Relaxed surfaces of Zr4Hf6SnO21 (P-1)

Miller indices refer to the conventional cell with roughly a = 5.1 Å, b = 5.2 Å, c = 29.1 Å, alpha = 84.7°, beta = 87.7°, gamma = 89.6°. A slab's termination, or an adsorbate's site, needn't be the most stable one. Unless it was free, the lattice is the bulk crystal's, which may come from another functional.

A (1-11) slab (36 Hf, 126 O, 6 Sn and 24 Zr atoms), relaxed in r2SCAN:
192
Lattice="7.3254 0 0 -0.8356 29.3553 0 0 0 25.3654" pbc="T T F"
O 4.932 15.642 7.634
O 4.76 18.128 7.892
O 4.501 20.938 7.855
O 1.617 20.245 7.962
O 4.094 23.411 7.952
O 3.839 26.238 7.953
O 4.048 2.208 8.091
O 1.285 17.287 8.077
O 0.892 25.602 8.076
O 3.46 28.741 8.06
O 1.097 1.577 8.206
O 3.666 4.71 8.224
Hf 6.526 17.03 8.218
O 0.642 22.776 8.203
O 3.454 7.517 8.265
Hf 3.281 16.809 8.317
Hf 5.918 22.443 8.267
O 0.005 28.143 8.31
O 0.527 6.84 8.363
O 3.047 9.974 8.409
Hf 2.616 21.939 8.377
Zr 5.275 27.748 8.365
Zr 5.479 3.723 8.514
O 0.211 4.096 8.499
O 0.119 12.068 8.488
Zr 1.958 27.27 8.479
Zr 2.168 3.24 8.625
Hf 4.893 9.047 8.715
O 6.925 9.348 8.66
Hf 1.551 8.502 8.792
O 3.226 12.941 8.777
Sn 1.247 13.766 8.818
Sn 4.948 14.131 9.19
O 6.706 18.809 9.212
Hf 4.784 19.611 9.423
O 6.021 24.092 9.411
Zr 4.097 24.884 9.518
O 6.216 0.044 9.551
Zr 4.301 0.842 9.647
Hf 1.347 19.205 9.595
O 5.595 5.392 9.682
Zr 0.714 24.476 9.669
Zr 0.913 0.438 9.788
Hf 3.676 6.156 9.798
O 5.042 10.769 9.798
O 3.173 18.2 9.83
O 3.459 15.597 9.859
O 6.391 16.127 9.86
O 5.94 21.38 9.873
Hf 0.293 5.73 9.952
Hf 3.035 11.321 10.02
O 2.523 23.395 9.97
O 5.307 26.664 9.969
O 5.497 2.63 10.114
Hf -0.26 11.098 10.119
O 2.952 20.802 10.053
O 2.293 26.073 10.148
O 1.893 28.712 10.089
O 2.113 4.674 10.244
O 2.496 2.031 10.284
O 4.836 7.959 10.3
O 1.459 9.89 10.416
O 1.88 7.315 10.457
O 1.406 12.541 10.588
O 1.22 15.108 11.304
O 1.036 17.69 11.335
O 0.771 20.311 11.33
O 5.192 19.584 11.483
O 0.377 22.892 11.506
O 0.132 25.568 11.485
O 0.331 1.517 11.623
O 4.499 24.904 11.625
O -0.247 28.196 11.625
Hf 2.854 16.531 11.664
Hf 2.271 21.917 11.746
O 4.695 0.856 11.761
O -0.044 4.15 11.751
O 7.028 6.802 11.757
Hf -0.422 16.286 11.821
O 4.088 6.126 11.903
O 6.62 9.383 11.919
Hf 6.199 21.443 11.935
Zr 1.63 27.19 11.881
Zr 1.83 3.14 12.012
O 3.501 11.38 11.956
O 6.681 12.139 12.032
O 4.893 16.812 12.025
Zr 5.563 26.741 12.049
O 4.302 22.168 12.085
Zr 5.767 2.687 12.184
Hf 1.226 8.454 12.161
O 3.665 27.489 12.203
Hf 5.118 7.937 12.331
O 3.859 3.418 12.369
O 3.234 8.69 12.538
Sn 1.264 13.448 12.564
Sn 4.926 13.562 12.801
O 2.957 18.32 12.828
Hf 1.072 19.073 13.034
O 2.332 23.592 12.996
Hf 4.965 18.556 13.205
Zr 0.423 24.323 13.181
O 1.69 28.876 13.162
Zr 0.627 0.269 13.316
O 1.888 4.842 13.28
O 1.297 10.198 13.34
O 6.835 14.871 13.333
Hf -0.009 5.566 13.43
O 2.689 15.63 13.41
O -0.43 17.627 13.446
Zr 4.36 23.87 13.354
Hf 6.612 10.724 13.544
O 2.103 20.883 13.462
Zr 3.725 29.176 13.485
Hf 3.92 5.093 13.62
O 6.488 20.208 13.608
O 6.235 22.86 13.614
O 1.496 26.154 13.605
O 1.692 2.106 13.741
Hf 3.336 10.479 13.701
O 5.859 25.493 13.743
O 5.602 28.169 13.74
O 6.059 1.442 13.881
O 5.813 4.118 13.859
O 0.998 7.426 13.883
O 5.419 6.699 14.036
O 5.155 9.32 14.031
O 4.97 11.902 14.062
O 4.784 14.469 14.777
O 4.731 17.12 14.95
O 4.311 19.695 14.909
O 1.354 19.05 15.065
O 4.077 22.336 15.122
O 3.695 24.979 15.081
O 3.897 0.937 15.218
Hf 6.45 15.912 15.247
O 3.239 6.208 15.312
Hf 3.155 15.689 15.345
O 0.693 24.38 15.252
O 3.461 27.654 15.277
O 0.883 0.346 15.396
O 3.667 3.615 15.396
Hf 5.897 21.28 15.413
O 0.25 5.629 15.493
O 3.018 8.809 15.535
O -0.2 10.883 15.505
O 2.731 11.413 15.507
O 1.149 16.241 15.567
Hf 2.515 20.853 15.567
Zr 5.278 26.572 15.577
Zr 5.477 2.534 15.696
O 0.595 21.618 15.684
Zr 1.89 26.168 15.719
Zr 2.093 2.126 15.847
Hf 4.843 7.805 15.77
O -0.026 26.966 15.815
Hf 1.407 7.399 15.942
O 0.169 2.918 15.955
O 6.809 8.2 16.154
Sn 1.242 12.879 16.175
Sn 4.943 13.244 16.548
O 2.964 14.069 16.588
Hf 4.639 18.508 16.573
O 6.591 17.662 16.705
Hf 1.297 17.963 16.651
Zr 4.022 23.77 16.74
O 6.071 14.942 16.878
O 5.979 22.914 16.866
Zr 0.711 23.287 16.851
Zr 3.397 29.095 16.886
Hf 3.574 5.07 16.988
Hf 2.909 10.201 17.049
O 3.143 17.036 16.956
O 5.664 20.17 17.002
Zr 0.08 28.617 17
Hf 0.273 4.567 17.099
Hf 6.989 9.98 17.147
O 2.736 19.493 17.101
O 2.524 22.3 17.142
O 5.35 28.223 17.056
O 5.549 4.233 17.163
O 5.094 25.433 17.159
O 5.298 1.407 17.29
O 4.906 9.723 17.288
O 2.143 24.802 17.275
O 1.895 27.624 17.305
O 2.351 0.772 17.412
O 2.097 3.599 17.413
O 4.573 6.765 17.403
O 1.69 6.072 17.511
O 1.431 8.882 17.473
O 1.258 11.368 17.731
